Relaxed surfaces of Ti9C2N4 (P-3c1)

Miller indices refer to the conventional cell with roughly a = 5.2 Å, c = 14.6 Å. A slab's termination, or an adsorbate's site, needn't be the most stable one. Unless it was free, the lattice is the bulk crystal's, which may come from another functional.

A (0001) slab (4 C, 8 N and 18 Ti atoms), relaxed in r2SCAN:
30
Lattice="5.211 0 0 -2.6055 4.5128 0 0 0 29.0132" pbc="T T F"
N 2.605 1.504 7.643
Ti -0.922 1.62 8.546
Ti 1.663 2.905 8.546
Ti -0.742 4.501 8.546
C 0 0 9.415
N 0 3.009 9.77
Ti 3.52 0.015 10.876
Ti 0.858 1.457 10.876
Ti 3.438 3.041 10.876
N 2.605 1.504 11.988
C 0 0 12.177
Ti 1.786 0.051 13.299
Ti 4.274 1.521 13.299
Ti 1.757 2.94 13.299
N 0 3.009 14.399
N 2.605 1.504 14.614
Ti 0.849 1.573 15.714
Ti -1.668 2.991 15.714
Ti 0.819 4.462 15.714
C 0 0 16.836
N 0 3.009 17.025
Ti -0.832 1.472 18.137
Ti 1.747 3.056 18.137
Ti -0.915 4.498 18.137
N 2.605 1.504 19.243
C 0 0 19.598
Ti 3.347 0.012 20.467
Ti 0.942 1.608 20.467
Ti 3.527 2.893 20.467
N 0 3.009 21.37

A (10-13) slab (16 C, 32 N and 72 Ti atoms), relaxed in r2SCAN with the first 58 atoms held:
120
Lattice="5.211 0 0 2.6055 19.8569 0 0 0 29.4831" pbc="T T F"
Ti 1.791 9.77 11.684
Ti 4.303 16.36 11.726
Ti 4.397 3.093 11.769
N 5.211 1.133 11.929
N 5.211 14.522 12.07
Ti 6.063 12.592 12.229
Ti 3.454 5.895 12.302
Ti 3.545 19.166 12.256
C 2.605 3.92 12.47
C 2.605 17.333 12.633
Ti 1.666 2.087 12.848
Ti 6.968 15.358 12.802
Ti 4.359 8.66 12.874
N 5.211 6.731 13.034
N 2.605 0.263 13.175
Ti 6.025 18.16 13.335
Ti 0.908 4.893 13.377
Ti 3.42 11.483 13.419
N 2.605 9.523 13.58
N 5.211 3.055 13.72
Ti 4.359 1.125 13.88
Ti 1.666 7.699 13.906
Ti 4.362 14.285 13.953
C 5.211 12.31 14.121
C 2.605 5.866 14.284
Ti 3.454 3.891 14.452
Ti 6.15 10.477 14.499
Ti 3.457 17.05 14.525
N 2.605 15.121 14.685
N 5.211 8.653 14.825
Ti 4.397 6.693 14.986
Ti 6.908 13.283 15.028
Ti 1.791 0.016 15.07
N 5.211 17.913 15.23
N 2.605 11.445 15.371
Ti 3.457 9.515 15.531
Ti 0.849 2.818 15.603
Ti 6.15 16.089 15.557
C 5.211 0.843 15.771
C 5.211 14.256 15.935
Ti 4.362 12.281 16.103
Ti 6.877 18.867 16.149
Ti 1.754 5.584 16.176
N 2.605 3.654 16.335
N 2.605 17.043 16.476
Ti 3.42 15.083 16.636
Ti 3.514 1.816 16.678
Ti 6.025 8.406 16.721
N 5.211 6.446 16.881
N 5.211 19.835 17.022
Ti 4.272 4.622 17.208
Ti 4.359 17.905 17.181
Ti 1.757 11.208 17.254
C 2.605 9.233 17.422
C 5.211 2.789 17.585
Ti 0.849 0.814 17.754
Ti 3.545 7.4 17.8
Ti 6.063 13.974 17.826
Ti 1.663 0.82 7.51
N 5.17 1.612 7.882
Ti 0.986 3.442 8.104
Ti 7.013 19.665 8.432
N 2.676 4.29 8.545
Ti 1.701 6.208 8.602
Ti 3.56 2.485 8.89
C 5.142 7.071 8.991
N 2.443 17.972 8.961
Ti 6.15 8.999 9.128
C 2.643 0.531 9.226
Ti 4.293 5.233 9.491
Ti 4.188 18.555 9.534
N 2.656 9.862 9.599
Ti 1.638 11.757 9.727
N 5.208 3.355 9.869
Ti 3.514 8.017 10.001
Ti 0.835 1.411 10.075
N 5.16 12.63 10.164
Ti 6.104 14.564 10.233
N 2.623 6.152 10.412
Ti 4.284 10.789 10.537
Ti 1.742 4.242 10.621
Ti 6.956 17.328 10.634
C 2.655 15.369 10.75
C 5.191 8.935 10.962
Ti 3.533 13.55 11.146
Ti 3.443 0.315 11.21
Ti 6.077 6.999 11.182
N 5.223 18.193 11.316
N 2.62 11.706 11.511
N 5.195 12.05 18.01
N 2.594 5.592 18.132
Ti 1.722 3.656 18.336
Ti 6.967 16.782 18.331
Ti 4.311 10.181 18.384
N 2.617 14.851 18.543
Ti 0.861 6.421 18.741
N 5.169 8.342 18.763
Ti 3.526 12.988 18.938
Ti 6.069 19.569 18.872
C 5.175 17.631 19.09
C 5.18 4.669 19.309
Ti 1.691 9.164 19.297
C 2.67 11.119 19.41
Ti 4.368 2.584 19.461
Ti 4.265 15.773 19.521
N 5.196 0.595 19.653
Ti 6.122 11.988 19.823
N 5.15 13.937 19.894
Ti 3.37 5.261 19.975
Ti 3.498 18.554 20.043
N 2.573 3.414 20.256
Ti 6.839 14.81 20.319
N 2.637 16.71 20.445
Ti 1.66 1.5 20.581
Ti 6.137 17.576 20.913
Ti 0.878 4.203 21.044
C 5.13 19.512 21.045
Ti 4.284 0.517 21.439
N 5.261 2.448 21.563
Ti 3.544 3.223 21.994
